Relaxed structures from a DFT study of these cases:
- (cyclopentadienyl)tris(dimethylamido)hafnium adsorbed on a full inhibitor layer of trimethoxy(propyl)silane (bound by Si(nPr)(OMe)3 → SiC6H15O3* + ½ H2; 1.9 per nm²) on bare Ru(0001)
- the reaction HfCp(NMe2)3 → C11H22HfN3* + H* (by C-H scission; HfCp(NMe2)3 = (cyclopentadienyl)tris(dimethylamido)hafnium) at a full inhibitor layer of trimethoxy(propyl)silane (bound by Si(nPr)(OMe)3 → SiC6H15O3* + ½ H2; 1.9 per nm²) on bare Ru(0001)
- the reaction [C6H15O3Si]* + HfCp(NMe2)3 → NMe2* + [C6H15O3Si]Hf(C5H5)(NMe2)2* (HfCp(NMe2)3 = (cyclopentadienyl)tris(dimethylamido)hafnium) at a full inhibitor layer of trimethoxy(propyl)silane (bound by Si(nPr)(OMe)3 → SiC6H15O3* + ½ H2; 1.9 per nm²) on bare Ru(0001)
- the reaction HfCp(NMe2)3 → Hf(C5H5)(NMe2)2* + NMe2* (HfCp(NMe2)3 = (cyclopentadienyl)tris(dimethylamido)hafnium) at a full inhibitor layer of trimethoxy(propyl)silane (bound by Si(nPr)(OMe)3 → SiC6H15O3* + ½ H2; 1.9 per nm²) on bare Ru(0001)
- (cyclopentadienyl)tris(dimethylamido)hafnium adsorbed on a full inhibitor layer of trimethoxy(propyl)silane (bound by Si(nPr)(OMe)3 → SiC6H15O3* + ½ H2; 1.9 per nm²), less one molecule per cell, on bare Ru(0001)
- the reaction HfCp(NMe2)3 → C11H22HfN3* + H* (by C-H scission; HfCp(NMe2)3 = (cyclopentadienyl)tris(dimethylamido)hafnium) at a full inhibitor layer of trimethoxy(propyl)silane (bound by Si(nPr)(OMe)3 → SiC6H15O3* + ½ H2; 1.9 per nm²), less one molecule per cell, on bare Ru(0001)

They can include metastable forms and reference structures, such as a clean host or a free molecule. Learned potentials proposed many of the starting structures, and made any amorphous part.

A slab (C29H68HfN3O9Ru100Si3), relaxed in r2SCAN+rVV10 with the first 50 atoms held:
213
Lattice="13.485 0 0 -6.7425 11.6784 0 0 0 30" pbc="T T F"
Ru 0 1.557 6
Ru 2.697 1.557 6
Ru 5.394 1.557 6
Ru 8.091 1.557 6
Ru 10.788 1.557 6
Ru -1.349 3.893 6
Ru 1.348 3.893 6
Ru 4.045 3.893 6
Ru 6.742 3.893 6
Ru 9.439 3.893 6
Ru -2.697 6.229 6
Ru 0 6.229 6
Ru 2.697 6.229 6
Ru 5.394 6.229 6
Ru 8.091 6.229 6
Ru -4.046 8.564 6
Ru -1.349 8.564 6
Ru 1.348 8.564 6
Ru 4.045 8.564 6
Ru 6.742 8.564 6
Ru -5.394 10.9 6
Ru -2.697 10.9 6
Ru 0 10.9 6
Ru 2.697 10.9 6
Ru 5.394 10.9 6
Ru 1.348 0.779 8.126
Ru 4.045 0.779 8.126
Ru 6.742 0.779 8.126
Ru 9.439 0.779 8.126
Ru 12.136 0.779 8.126
Ru 0 3.114 8.126
Ru 2.697 3.114 8.126
Ru 5.394 3.114 8.126
Ru 8.091 3.114 8.126
Ru 10.788 3.114 8.126
Ru -1.349 5.45 8.126
Ru 1.348 5.45 8.126
Ru 4.045 5.45 8.126
Ru 6.742 5.45 8.126
Ru 9.439 5.45 8.126
Ru -2.697 7.786 8.126
Ru 0 7.786 8.126
Ru 2.697 7.786 8.126
Ru 5.394 7.786 8.126
Ru 8.091 7.786 8.126
Ru -4.046 10.121 8.126
Ru -1.349 10.121 8.126
Ru 1.348 10.121 8.126
Ru 4.045 10.121 8.126
Ru 6.742 10.121 8.126
Ru 0.006 1.56 10.236
Ru -1.35 3.893 10.25
Ru 1.345 3.882 10.228
Ru -2.692 6.222 10.24
Ru -0.001 6.221 10.232
Ru -1.341 8.57 10.232
Ru 1.348 8.561 10.242
Ru 4.05 8.562 10.228
Ru 10.775 1.549 10.253
Ru 2.686 1.564 10.252
Ru 5.404 1.553 10.262
Ru 8.084 1.55 10.256
Ru 4.024 3.884 10.257
Ru 6.737 3.888 10.283
Ru 9.447 3.892 10.274
Ru 2.691 6.22 10.258
Ru 5.395 6.229 10.257
Ru 8.091 6.231 10.266
Ru -4.058 8.565 10.259
Ru 6.747 8.566 10.256
Ru -5.394 10.896 10.265
Ru -2.695 10.899 10.253
Ru 0.005 10.908 10.259
Ru 2.687 10.903 10.258
Ru 5.393 10.895 10.252
Ru 4.042 0.747 12.265
Ru 9.456 0.745 12.286
Ru 1.337 0.795 12.308
Ru 12.131 0.76 12.266
Ru 0.031 3.114 12.292
Ru 5.353 3.12 12.323
Ru 8.101 3.107 12.318
Ru 10.832 3.071 12.319
Ru 1.324 5.457 12.28
Ru 4.015 5.498 12.317
Ru 6.745 5.461 12.296
Ru 9.477 5.47 12.304
Ru -2.66 7.813 12.269
Ru 0.007 7.758 12.256
Ru 2.717 7.782 12.268
Ru 5.354 7.8 12.275
Ru -4.025 10.129 12.337
Ru -1.352 10.121 12.267
Ru 1.352 10.075 12.336
Ru 4.041 10.119 12.272
Ru 6.703 10.136 12.339
Ru 6.756 0.767 12.416
Ru -1.389 5.465 12.355
Ru 8.067 7.765 12.363
Ru 2.75 3.114 12.502
H 1.329 2.359 13.434
H 5.002 3.04 14.137
H 7.653 3.521 14.192
H 4.77 5.321 14.296
H 9.961 5.62 14.286
C -2.385 5.725 14.31
C 3.842 3.021 14.386
H 6.92 5.714 14.365
H -2.614 7.913 14.396
H 0.378 5.454 14.494
H 3.012 5.687 14.484
C 6.683 0.726 14.629
O 11.203 2.943 14.55
C 8.003 7.58 14.556
H 1.689 7.752 14.628
O 1.224 9.746 14.557
O -4.136 10.036 14.58
O 6.684 10.17 14.626
H 5.628 0.454 14.742
H 12.42 1.275 14.658
H 8.923 2.303 14.712
H -0.995 7.335 14.718
H 3.731 2.001 14.764
H 5.92 7.089 14.83
H 8.967 7.152 14.835
H 4.675 10.569 14.758
C -2.048 7.101 14.916
H 3.713 0.016 15.026
H 10.672 0.998 14.974
C 8.051 2.876 15.025
C 3.907 5.294 15.011
C 6.907 6.641 15.005
C 11.509 1.675 15.134
C 1.894 8.66 15.21
H 2.971 8.84 15.225
Si 7.988 9.283 15.156
H -2.171 10.147 15.173
Si -1.996 4.326 15.419
C 5.477 10.193 15.401
C -3.122 10.657 15.355
C 6.937 1.979 15.506
N 3.723 3.945 15.486
H 1.474 4.539 15.546
C 0.568 5.147 15.538
Si 0.863 11.081 15.472
H 6.017 2.559 15.618
H 5.213 9.188 15.742
H 8.382 3.602 15.771
H 4.173 6.006 15.793
H 0.953 1.48 15.897
O 2.336 11.546 16.045
O -0.498 4.375 16.057
H 0.7 6.049 16.141
H 11.692 1.789 16.207
H 1.5 8.551 16.224
H 2.676 1.445 16.258
H 5.617 10.847 16.265
C 7.015 6.13 16.44
C -2.299 7.276 16.413
H -3.377 10.629 16.415
H 7.185 1.687 16.538
H 6.304 5.318 16.617
H 8.019 5.74 16.635
C 1.681 1.417 16.718
O 10.519 4.092 16.73
H -3.313 6.977 16.685
H -2.142 8.314 16.715
O 0.048 10.379 16.727
O 7.898 9.61 16.767
H -1.603 6.662 16.992
H 2.546 6.743 17.09
H 1.582 0.431 17.195
H 6.813 6.932 17.157
H 5.429 0.194 17.271
C 9.382 0.338 17.34
H 9.274 1.428 17.395
Hf 3.164 3.663 17.534
H 10.421 0.085 17.569
N 1.534 2.495 17.681
C -0.793 10.995 17.674
H -0.561 2.348 17.769
H 8.688 7.983 17.804
H 6.197 3.524 17.898
C 2.693 6.101 17.944
C -5.015 9.046 17.924
H -1.54 10.268 18.007
C 10.751 4.403 18.085
H 2.001 11.55 18.097
H -4.084 9.561 18.186
H -1.679 4.62 18.275
H 4.901 6.187 18.258
C 0.315 2.355 18.43
N 4.514 2.357 18.393
H 10.152 5.268 18.387
H 0.635 5.392 18.391
H 6.58 1.951 18.593
C 5.873 2.79 18.642
C 1.684 5.406 18.644
C 3.937 5.807 18.559
H -0.219 11.307 18.553
H 10.455 3.547 18.699
H 7.767 9.167 18.751
H 0.309 1.409 18.995
H 0.185 3.173 19.137
H 3.105 1.017 19.193
C 4.085 1.435 19.428
H 4.795 0.606 19.549
H 5.996 3.244 19.641
C 2.3 4.693 19.701
C 3.685 4.947 19.653
H 4.425 4.536 20.32
H 4.014 1.925 20.416
H 1.807 4.04 20.405

A slab (C18H45O9Ru100Si3), relaxed in r2SCAN+rVV10 with the first 50 atoms held:
175
Lattice="13.485 0 0 -6.7425 11.6784 0 0 0 27.5" pbc="T T F"
Ru 0 1.557 6
Ru 2.697 1.557 6
Ru 5.394 1.557 6
Ru 8.091 1.557 6
Ru 10.788 1.557 6
Ru -1.349 3.893 6
Ru 1.348 3.893 6
Ru 4.045 3.893 6
Ru 6.742 3.893 6
Ru 9.439 3.893 6
Ru -2.697 6.229 6
Ru 0 6.229 6
Ru 2.697 6.229 6
Ru 5.394 6.229 6
Ru 8.091 6.229 6
Ru -4.046 8.564 6
Ru -1.349 8.564 6
Ru 1.348 8.564 6
Ru 4.045 8.564 6
Ru 6.742 8.564 6
Ru -5.394 10.9 6
Ru -2.697 10.9 6
Ru 0 10.9 6
Ru 2.697 10.9 6
Ru 5.394 10.9 6
Ru 1.348 0.779 8.126
Ru 4.045 0.779 8.126
Ru 6.742 0.779 8.126
Ru 9.439 0.779 8.126
Ru 12.136 0.779 8.126
Ru 0 3.114 8.126
Ru 2.697 3.114 8.126
Ru 5.394 3.114 8.126
Ru 8.091 3.114 8.126
Ru 10.788 3.114 8.126
Ru -1.349 5.45 8.126
Ru 1.348 5.45 8.126
Ru 4.045 5.45 8.126
Ru 6.742 5.45 8.126
Ru 9.439 5.45 8.126
Ru -2.697 7.786 8.126
Ru 0 7.786 8.126
Ru 2.697 7.786 8.126
Ru 5.394 7.786 8.126
Ru 8.091 7.786 8.126
Ru -4.046 10.121 8.126
Ru -1.349 10.121 8.126
Ru 1.348 10.121 8.126
Ru 4.045 10.121 8.126
Ru 6.742 10.121 8.126
Ru 0.004 1.557 10.235
Ru -1.345 3.893 10.248
Ru 1.345 3.895 10.244
Ru -2.688 6.223 10.243
Ru 0.002 6.224 10.236
Ru 5.389 6.227 10.248
Ru -1.344 8.573 10.236
Ru 4.042 8.562 10.243
Ru 2.691 1.552 10.253
Ru 5.401 1.555 10.258
Ru 8.089 1.551 10.253
Ru 10.778 1.553 10.256
Ru 4.049 3.891 10.251
Ru 6.739 3.893 10.263
Ru 9.451 3.897 10.276
Ru 2.695 6.224 10.251
Ru 8.094 6.233 10.265
Ru -4.058 8.567 10.264
Ru 1.348 8.565 10.256
Ru 6.748 8.563 10.258
Ru -5.399 10.896 10.266
Ru -2.698 10.902 10.256
Ru 0.002 10.906 10.254
Ru 2.685 10.901 10.266
Ru 5.39 10.896 10.257
Ru 1.344 0.822 12.292
Ru 4.023 0.804 12.287
Ru 9.453 0.753 12.29
Ru 12.135 0.769 12.272
Ru 0.044 3.115 12.278
Ru 2.697 3.11 12.304
Ru 5.354 3.13 12.299
Ru 8.098 3.113 12.306
Ru 10.834 3.074 12.332
Ru 1.354 5.446 12.298
Ru 4.018 5.443 12.301
Ru 6.706 5.445 12.3
Ru 9.485 5.474 12.308
Ru -2.667 7.816 12.278
Ru 0.005 7.774 12.267
Ru 2.713 7.765 12.294
Ru 5.342 7.775 12.279
Ru -4.04 10.134 12.35
Ru -1.357 10.122 12.268
Ru 4.022 10.12 12.282
Ru 6.691 10.128 12.34
Ru 6.738 0.799 12.382
Ru -1.371 5.461 12.36
Ru 8.06 7.754 12.367
Ru 1.337 10.101 12.356
H 7.985 3.696 14.177
H 10.048 5.604 14.314
C -2.303 5.739 14.318
H 6.784 5.676 14.375
H -2.581 7.929 14.373
C 6.5 0.931 14.548
C 7.904 7.538 14.546
H 5.448 0.62 14.642
H 12.443 1.255 14.634
O 11.272 2.964 14.565
O 1.006 9.947 14.631
O -4.22 10.027 14.615
O 6.596 10.131 14.606
H 5.774 7.085 14.673
H -0.946 7.376 14.699
H 1.526 7.963 14.731
H 4.592 10.578 14.709
H 5.829 2.981 14.795
H 0.74 5.509 14.797
H 3.2 0.272 14.941
C -1.996 7.129 14.898
H 8.839 7.069 14.87
H 8.787 2.286 14.984
C 6.743 6.641 14.953
H 10.717 1.051 15.104
C 7.965 2.992 15.057
Si 7.898 9.246 15.149
C 11.586 1.702 15.168
C 6.614 2.318 15.21
C 5.362 10.125 15.343
H 1.504 4.013 15.355
Si -1.875 4.346 15.432
C 1.593 8.854 15.362
H -2.433 10.627 15.411
C -3.473 10.958 15.403
Si 0.679 11.338 15.485
H 2.643 9.069 15.569
H 5.06 9.104 15.588
C 0.855 4.837 15.66
H 8.193 3.686 15.87
O 8.901 0.102 16.058
O -0.395 4.335 16.101
H 11.876 1.848 16.214
H 6.378 2.255 16.286
H 1.042 8.7 16.293
H 5.489 10.706 16.259
C 6.693 6.223 16.423
C -2.255 7.333 16.391
H -3.871 10.998 16.418
H 1.316 5.388 16.484
H 5.929 5.459 16.586
O 10.614 4.174 16.73
H 7.658 5.814 16.739
H -3.271 7.045 16.665
H -2.092 8.379 16.668
O 7.77 9.541 16.764
O -0.181 10.772 16.784
H 5.065 0.527 17.022
H -1.564 6.725 16.983
H 6.46 7.08 17.059
C 9.133 0.661 17.338
H 8.891 1.729 17.353
H 10.193 0.549 17.574
C -1.045 11.529 17.606
H 8.483 7.876 17.79
C -5.044 8.965 17.863
H -4.02 9.345 17.946
H 8.552 0.142 18.106
C 10.908 4.372 18.097
H -1.69 10.84 18.157
H 6.26 0.45 18.331
H -1.505 4.5 18.265
H 10.382 5.256 18.469
H 10.563 3.502 18.664
H 7.896 9.233 18.77

A slab (C29H68HfN3O9Ru100Si3), relaxed in r2SCAN+rVV10 with the first 50 atoms held:
213
Lattice="13.485 0 0 -6.7425 11.6784 0 0 0 30" pbc="T T F"
Ru 0 1.557 6
Ru 2.697 1.557 6
Ru 5.394 1.557 6
Ru 8.091 1.557 6
Ru 10.788 1.557 6
Ru -1.349 3.893 6
Ru 1.348 3.893 6
Ru 4.045 3.893 6
Ru 6.742 3.893 6
Ru 9.439 3.893 6
Ru -2.697 6.229 6
Ru 0 6.229 6
Ru 2.697 6.229 6
Ru 5.394 6.229 6
Ru 8.091 6.229 6
Ru -4.046 8.564 6
Ru -1.349 8.564 6
Ru 1.348 8.564 6
Ru 4.045 8.564 6
Ru 6.742 8.564 6
Ru -5.394 10.9 6
Ru -2.697 10.9 6
Ru 0 10.9 6
Ru 2.697 10.9 6
Ru 5.394 10.9 6
Ru 1.348 0.779 8.126
Ru 4.045 0.779 8.126
Ru 6.742 0.779 8.126
Ru 9.439 0.779 8.126
Ru 12.136 0.779 8.126
Ru 0 3.114 8.126
Ru 2.697 3.114 8.126
Ru 5.394 3.114 8.126
Ru 8.091 3.114 8.126
Ru 10.788 3.114 8.126
Ru -1.349 5.45 8.126
Ru 1.348 5.45 8.126
Ru 4.045 5.45 8.126
Ru 6.742 5.45 8.126
Ru 9.439 5.45 8.126
Ru -2.697 7.786 8.126
Ru 0 7.786 8.126
Ru 2.697 7.786 8.126
Ru 5.394 7.786 8.126
Ru 8.091 7.786 8.126
Ru -4.046 10.121 8.126
Ru -1.349 10.121 8.126
Ru 1.348 10.121 8.126
Ru 4.045 10.121 8.126
Ru 6.742 10.121 8.126
Ru -0.001 1.555 10.246
Ru 2.692 1.551 10.247
Ru 8.092 1.555 10.232
Ru 1.346 3.9 10.242
Ru 6.74 3.895 10.247
Ru -2.692 6.224 10.238
Ru -0.001 6.221 10.25
Ru 5.387 6.231 10.239
Ru -1.355 8.565 10.244
Ru 4.044 8.559 10.233
Ru -2.69 10.901 10.246
Ru 5.411 1.547 10.259
Ru 10.79 1.558 10.263
Ru -1.347 3.893 10.264
Ru 4.048 3.9 10.255
Ru 9.444 3.893 10.262
Ru 2.707 6.222 10.266
Ru 8.087 6.238 10.261
Ru -4.063 8.567 10.264
Ru 1.35 8.568 10.272
Ru 6.735 8.564 10.262
Ru -5.396 10.897 10.258
Ru 0.007 10.908 10.258
Ru 2.692 10.903 10.261
Ru 5.394 10.905 10.258
Ru 1.355 0.788 12.283
Ru 4.02 0.795 12.267
Ru 9.459 0.771 12.29
Ru 12.116 0.751 12.279
Ru 0.033 3.098 12.334
Ru 2.701 3.077 12.271
Ru 5.393 3.101 12.289
Ru 8.084 3.131 12.279
Ru 10.77 3.101 12.336
Ru 6.754 5.439 12.29
Ru 9.411 5.433 12.274
Ru 1.346 5.474 12.276
Ru -2.684 7.797 12.27
Ru -0.005 7.781 12.291
Ru 2.704 7.788 12.291
Ru 5.361 7.79 12.286
Ru -4.007 10.141 12.338
Ru -1.351 10.094 12.27
Ru 4.049 10.125 12.284
Ru 6.707 10.125 12.342
Ru 6.759 0.803 12.39
Ru 4.029 5.432 12.413
Ru -1.344 5.478 12.371
Ru 8.077 7.75 12.364
Ru 1.357 10.119 12.352
H 5.39 0.158 14.383
H 5.143 2.6 14.404
C 6.295 0.773 14.539
N 3.885 5.25 14.451
C 8.354 7.536 14.515
O 0.062 3.137 14.62
O 10.829 3.176 14.589
H 2.941 3.376 14.556
C -1.419 5.669 14.551
H -4.047 7.336 14.61
H -0.478 7.623 14.55
O 6.813 10.11 14.637
O -4.066 10.2 14.627
H 9.325 1.811 14.728
H 7.144 5.714 14.668
H -2.465 5.952 14.74
O 1.296 10.172 14.679
H 1.44 1.627 14.781
H 7.479 3.393 14.806
H 4.896 7.018 14.85
H 1.757 8.181 14.763
H -2.055 9.749 14.774
H 4.891 10.734 14.884
Si -1.295 3.964 15.128
C 3.039 4.323 15.115
Si -5.329 9.23 15.092
H -0.209 1.166 15.249
C 5.793 2.085 15.152
H 0.527 6.348 15.206
C -0.51 6.71 15.189
H 3.072 9.275 15.22
C 0.535 1.967 15.301
C 10.162 2.158 15.335
H 2.027 4.698 15.337
C 4.135 6.35 15.265
C 7.581 6.489 15.325
C 1.999 9.1 15.307
C -2.862 10.147 15.399
C 5.616 10.105 15.412
H 10.832 1.318 15.535
H 5.208 9.093 15.489
C 6.821 3.084 15.632
H 3.251 6.927 15.574
Si 0.54 11.338 15.591
H -2.62 11.16 15.722
H 6.724 6.947 15.831
H 9.207 5.182 15.853
H 5.08 1.881 15.972
H 6.318 3.99 15.987
H 3.508 4.061 16.116
H 0.756 2.213 16.342
H 9.775 2.573 16.267
H 4.544 5.932 16.308
H -2.983 9.499 16.271
H 7.447 2.684 16.43
C 8.47 5.813 16.36
H 1.698 9.001 16.354
H 5.81 10.504 16.412
H -2.022 7.436 16.547
O 8.365 0.449 16.555
C -0.967 7.145 16.58
O -0.302 10.375 16.653
O -1.171 3.651 16.752
O 8.12 9.288 16.754
H -5.397 11.381 16.826
H 9.009 6.566 16.945
H -0.399 8.005 16.94
H 3.382 11.074 16.866
H 7.902 5.182 17.049
H 1.729 6.717 17.007
H -0.867 6.333 17.303
C 2.545 11.506 17.424
H -2.763 4.81 17.456
C -5.296 10.504 17.477
H 3.626 1.389 17.737
C -2.05 4.05 17.784
H 1.075 4.258 17.793
H 5.141 7.703 17.752
C -0.759 10.736 17.933
H -1.741 11.22 17.882
H 5.978 1.948 17.995
C 1.953 6.292 17.972
H -4.334 10.574 17.996
H 2.08 10.711 18.019
H 9.684 0.586 18.105
H 10.877 3.181 18.15
H 6.871 7.695 18.052
H 7.39 10.532 18.225
C 1.593 4.99 18.399
Hf 4.136 5.155 18.377
H -0.071 11.421 18.441
H 2.402 2.396 18.512
C 5.9 7.49 18.516
H -0.858 9.827 18.535
C 3.432 2.053 18.592
N 4.357 3.165 18.59
H -1.465 4.459 18.613
H 6.445 3.507 18.651
C 5.726 2.692 18.758
N 5.806 6.111 18.98
H 2.975 7.961 19.041
C 2.583 6.954 19.053
H 5.752 8.203 19.343
H 3.531 1.448 19.506
H 7.826 5.908 19.544
H 5.867 2.229 19.747
C 2.042 4.83 19.725
C 6.818 5.83 19.974
C 2.67 6.039 20.132
H 1.954 3.938 20.325
H 6.696 4.828 20.386
H 6.76 6.544 20.809
H 3.11 6.234 21.099

A slab (C29H68HfN3O9Ru100Si3), relaxed in r2SCAN+rVV10 with the first 50 atoms held:
213
Lattice="13.485 0 0 -6.7425 11.6784 0 0 0 30" pbc="T T F"
Ru 0 1.557 6
Ru 2.697 1.557 6
Ru 5.394 1.557 6
Ru 8.091 1.557 6
Ru 10.788 1.557 6
Ru -1.349 3.893 6
Ru 1.348 3.893 6
Ru 4.045 3.893 6
Ru 6.742 3.893 6
Ru 9.439 3.893 6
Ru -2.697 6.229 6
Ru 0 6.229 6
Ru 2.697 6.229 6
Ru 5.394 6.229 6
Ru 8.091 6.229 6
Ru -4.046 8.564 6
Ru -1.349 8.564 6
Ru 1.348 8.564 6
Ru 4.045 8.564 6
Ru 6.742 8.564 6
Ru -5.394 10.9 6
Ru -2.697 10.9 6
Ru 0 10.9 6
Ru 2.697 10.9 6
Ru 5.394 10.9 6
Ru 1.348 0.779 8.126
Ru 4.045 0.779 8.126
Ru 6.742 0.779 8.126
Ru 9.439 0.779 8.126
Ru 12.136 0.779 8.126
Ru 0 3.114 8.126
Ru 2.697 3.114 8.126
Ru 5.394 3.114 8.126
Ru 8.091 3.114 8.126
Ru 10.788 3.114 8.126
Ru -1.349 5.45 8.126
Ru 1.348 5.45 8.126
Ru 4.045 5.45 8.126
Ru 6.742 5.45 8.126
Ru 9.439 5.45 8.126
Ru -2.697 7.786 8.126
Ru 0 7.786 8.126
Ru 2.697 7.786 8.126
Ru 5.394 7.786 8.126
Ru 8.091 7.786 8.126
Ru -4.046 10.121 8.126
Ru -1.349 10.121 8.126
Ru 1.348 10.121 8.126
Ru 4.045 10.121 8.126
Ru 6.742 10.121 8.126
Ru 2.691 1.544 10.246
Ru 0 1.56 10.247
Ru 5.408 1.551 10.247
Ru 8.091 1.558 10.23
Ru -2.691 6.225 10.239
Ru 5.394 6.228 10.238
Ru -1.352 8.568 10.245
Ru 4.047 8.56 10.24
Ru 10.786 1.554 10.255
Ru -1.344 3.89 10.26
Ru 1.336 3.908 10.261
Ru 4.052 3.899 10.251
Ru 6.737 3.898 10.257
Ru 9.437 3.895 10.252
Ru 0.008 6.214 10.263
Ru 2.698 6.224 10.258
Ru 8.087 6.24 10.26
Ru -4.058 8.567 10.257
Ru 1.345 8.565 10.271
Ru 6.74 8.565 10.26
Ru -5.397 10.895 10.262
Ru -2.689 10.898 10.253
Ru 0.004 10.908 10.254
Ru 2.688 10.904 10.263
Ru 5.394 10.907 10.256
Ru 1.346 0.783 12.277
Ru 4.026 0.783 12.264
Ru 9.452 0.765 12.287
Ru 12.123 0.764 12.276
Ru 0.006 3.093 12.345
Ru 2.7 3.057 12.263
Ru 5.401 3.112 12.295
Ru 8.074 3.134 12.271
Ru 10.757 3.099 12.315
Ru 6.735 5.431 12.298
Ru 9.412 5.44 12.273
Ru -1.364 5.479 12.335
Ru -2.69 7.796 12.269
Ru -0.012 7.78 12.292
Ru 2.72 7.832 12.28
Ru 5.357 7.793 12.277
Ru -4.014 10.135 12.341
Ru -1.349 10.09 12.274
Ru 4.036 10.13 12.288
Ru 6.698 10.13 12.343
Ru 6.753 0.804 12.38
Ru 4.014 5.429 12.376
Ru 1.436 5.488 12.384
Ru 8.08 7.754 12.364
Ru 1.345 10.117 12.354
N 2.821 5.274 14.179
H 2.394 3.167 14.288
H 5.401 0.097 14.382
H 5.176 2.622 14.369
H -0.293 7.506 14.372
C 6.282 0.761 14.512
O 10.682 3.227 14.535
C -1.569 5.729 14.475
H 6.848 5.766 14.521
C 8.125 7.537 14.54
H 9.241 1.798 14.645
H -2.638 5.973 14.6
O 6.756 10.119 14.648
H 3.179 0.438 14.749
O -0.112 3.161 14.704
H 3.458 7.227 14.699
O -4.071 10.122 14.651
O 1.045 10.06 14.722
H 9.085 7.07 14.804
H -0.407 1.115 14.901
H 7.525 3.301 14.937
C 2.737 4.022 14.907
H 1.601 8.112 14.913
H 4.91 10.951 14.893
H 6.027 7.24 14.97
C 5.769 2.058 15.132
Si -1.466 4.042 15.088
C 3.362 6.217 15.107
C 6.977 6.704 15.109
C -0.74 6.821 15.136
Si 8.089 9.248 15.132
H 1.228 1.695 15.212
C 10.083 2.143 15.246
H 2.879 9.292 15.263
H 10.787 1.318 15.373
C 0.172 1.919 15.365
H 3.692 3.757 15.376
H -2.397 8.14 15.449
C 1.816 9.067 15.387
H 5.032 9.268 15.425
C 5.554 10.229 15.406
C -3.621 11.247 15.417
H 4.336 5.889 15.502
Si 0.506 11.356 15.598
C 6.797 3.01 15.706
H 1.972 4.114 15.699
H 0.137 6.411 15.659
H -2.631 11.017 15.813
H 5.008 1.842 15.904
H 6.307 3.923 16.043
C -1.585 7.702 16.041
H 2.652 6.3 16.063
H 9.716 2.489 16.21
H -4.318 11.459 16.232
O 8.495 0.371 16.415
H -0.055 1.999 16.431
H 1.553 9.019 16.449
H 5.788 10.557 16.422
H 7.341 2.572 16.547
H -1.026 8.536 16.466
C 7.15 6.301 16.572
O -1.511 3.866 16.746
H 8.02 5.648 16.687
O 7.992 9.462 16.781
O -0.384 10.639 16.813
H 10.107 4.808 16.856
H -2.032 7.119 16.852
H 6.276 5.769 16.954
H 3.394 10.973 17.063
H 2.99 2.111 17.248
H 7.295 7.179 17.2
H 3.741 8.203 17.26
C 10.88 4.371 17.497
H -4.228 7.97 17.509
H 5.472 8.4 17.524
H -3.555 9.606 17.536
C 2.512 11.486 17.459
H 0.438 7.754 17.742
C -4.474 9.025 17.664
H 4.928 0.117 17.776
H 1.605 3.048 17.812
H -0.108 5.125 17.791
H 5.24 2.776 17.915
C 4.525 8.197 18.035
C -0.827 11.351 17.95
H 9.593 0.612 18.119
C 2.62 2.741 18.07
H 10.433 3.56 18.079
H 1.931 10.769 18.052
H 6.605 0.479 18.228
H -2.257 5.144 18.189
N 3.482 3.887 18.268
Hf 2.931 5.832 18.273
C 0.447 5.674 18.54
C 0.77 7.059 18.496
C 4.816 3.458 18.662
H 5.494 4.309 18.748
N 4.554 6.925 18.731
H 4.315 9.038 18.716
H -4.831 9.156 18.688
H -0.908 10.655 18.791
H 2.572 2.111 18.972
H 6.53 7.043 19.444
H 4.796 2.926 19.626
C 1.537 7.368 19.642
C 1.034 5.129 19.697
C 5.504 6.917 19.815
H 1.949 8.336 19.892
H 0.995 4.094 20.002
H 5.456 5.974 20.363
C 1.746 6.164 20.368
H 5.307 7.734 20.527
H 2.29 6.065 21.295
